Relaxed crystal structures

Cs2CdSnPo4 (I-42m), relaxed in r2SCAN+rVV10:
{"group": "I-42m", "cell": {"a": 9.272, "c": 7.628}, "sites": [["Cs", "4c", 0, 0.5, 0], ["Cd", "2a", 0, 0, 0], ["Sn", "2b", 0, 0, 0.5], ["Po", "8i", 0.169, 0.169, 0.259]]}

Fr2CdSnPo4 (I-42m), relaxed in r2SCAN+rVV10:
{"group": "I-42m", "cell": {"a": 9.397, "c": 7.721}, "sites": [["Fr", "4c", 0, 0.5, 0], ["Cd", "2a", 0, 0, 0], ["Sn", "2b", 0, 0, 0.5], ["Po", "8i", 0.1655, 0.1655, 0.2593]]}

Fr2CdSnPo4 (C2), relaxed in r2SCAN+rVV10:
{"group": "C2", "cell": {"a": 8.382, "b": 13.337, "c": 7.207, "beta": 116.56}, "sites": [["Fr", "2a", 0, 0.353, 0], ["Fr", "2b", 0, 0.6078, 0.5], ["Cd", "2a", 0, -0.0166, 0], ["Sn", "2b", 0, -0.0126, 0.5], ["Po", "4c", 0.2096, 0.1105, 0.8529], ["Po", "4c", 0.1996, 0.8562, 0.3666]]}

Fr2ZrCdPo4 (C2), relaxed in r2SCAN+rVV10:
{"group": "C2", "cell": {"a": 8.503, "b": 13.828, "c": 6.798, "beta": 113.73}, "sites": [["Fr", "2a", 0, 0.355, 0], ["Fr", "2b", 0, 0.6286, 0.5], ["Cd", "2a", 0, 0.9889, 0], ["Zr", "2b", 0, 0.9943, 0.5], ["Po", "4c", 0.2077, 0.1122, 0.8489], ["Po", "4c", 0.2122, 0.8737, 0.3714]]}

Fr2CdPbPo4 (C2), relaxed in r2SCAN+rVV10:
{"group": "C2", "cell": {"a": 8.509, "b": 13.015, "c": 7.221, "beta": 116.06}, "sites": [["Fr", "2a", 0, 0.353, 0], ["Fr", "2b", 0, 0.6003, 0.5], ["Cd", "2a", 0, -0.0181, 0], ["Pb", "2b", 0, -0.017, 0.5], ["Po", "4c", 0.2172, 0.1137, 0.8655], ["Po", "4c", 0.2016, 0.8452, 0.354]]}

Fr2ThCdPo4 (C2), relaxed in r2SCAN+rVV10:
{"group": "C2", "cell": {"a": 8.727, "b": 13.823, "c": 7.133, "beta": 114.1}, "sites": [["Fr", "2a", 0, 0.355, 0], ["Fr", "2b", 0, 0.631, 0.5], ["Cd", "2a", 0, 0.9871, 0], ["Th", "2b", 0, 1.0023, 0.5], ["Po", "4c", 0.2218, 0.1138, 0.887], ["Po", "4c", 0.2187, 0.873, 0.3595]]}

Cs2CdTeI2 (Imm2), relaxed in r2SCAN+rVV10:
{"group": "Imm2", "cell": {"a": 4.679, "b": 16.539, "c": 7.923}, "sites": [["Cs", "4d", 0, 0.1709, 0.27], ["Cd", "2a", 0, 0, -0.0634], ["Te", "2b", 0, 0.5, 0.6334], ["I", "4d", 0, 0.1486, 0.7432]]}

Fr2CdSnPo4 (C2), relaxed in r2SCAN:
{"group": "C2", "cell": {"a": 8.656, "b": 13.532, "c": 7.263, "beta": 115.61}, "sites": [["Fr", "2a", 0, 0.353, 0], ["Fr", "2b", 0, 0.6102, 0.5], ["Cd", "2a", 0, 0.9832, 0], ["Sn", "2b", 0, 0.9881, 0.5], ["Po", "4c", 0.2043, 0.107, 0.8491], ["Po", "4c", 0.1968, 0.8612, 0.3664]]}

Fr2CdSnPo4 (C2/c), relaxed in r2SCAN+rVV10:
{"group": "C2/c", "cell": {"a": 12.821, "b": 12.692, "c": 18.078, "beta": 96.11}, "sites": [["Fr", "8f", 0.4844, 0.1513, 0.0961], ["Fr", "8f", 0.2321, 0.0818, 0.6118], ["Cd", "8f", 0.3938, 0.2116, 0.8295], ["Sn", "8f", 0.1395, 0.0358, 0.3423], ["Po", "4e", 0, 0.8954, 0.25], ["Po", "4e", 0, 0.4387, 0.25], ["Po", "8f", 0.2475, 0.3812, 0.0659], ["Po", "8f", 0.2661, 0.1613, 0.2575], ["Po", "8f", 0.489, 0.3548, 0.5646]]}

Fr2CdSnPo4 (Fddd), relaxed in r2SCAN+rVV10:
{"group": "Fddd", "origin": 1, "cell": {"a": 7.175, "b": 15.093, "c": 26.449}, "sites": [["Fr", "16g", 0, 0, 0.687], ["Cd", "8a", 0, 0, 0], ["Sn", "8b", 0, 0, 0.5], ["Po", "32h", 0.258, 0.1024, 0.0643]]}

Fr2CdSnPo4 (Fddd), relaxed in r2SCAN+rVV10:
{"group": "Fddd", "origin": 1, "cell": {"a": 7.152, "b": 14.887, "c": 27.889}, "sites": [["Fr", "16g", 0, 0, 0.6833], ["Sn", "8a", 0, 0, 0], ["Cd", "8b", 0, 0, 0.5], ["Po", "32h", 0.2399, 0.1051, 0.0594]]}
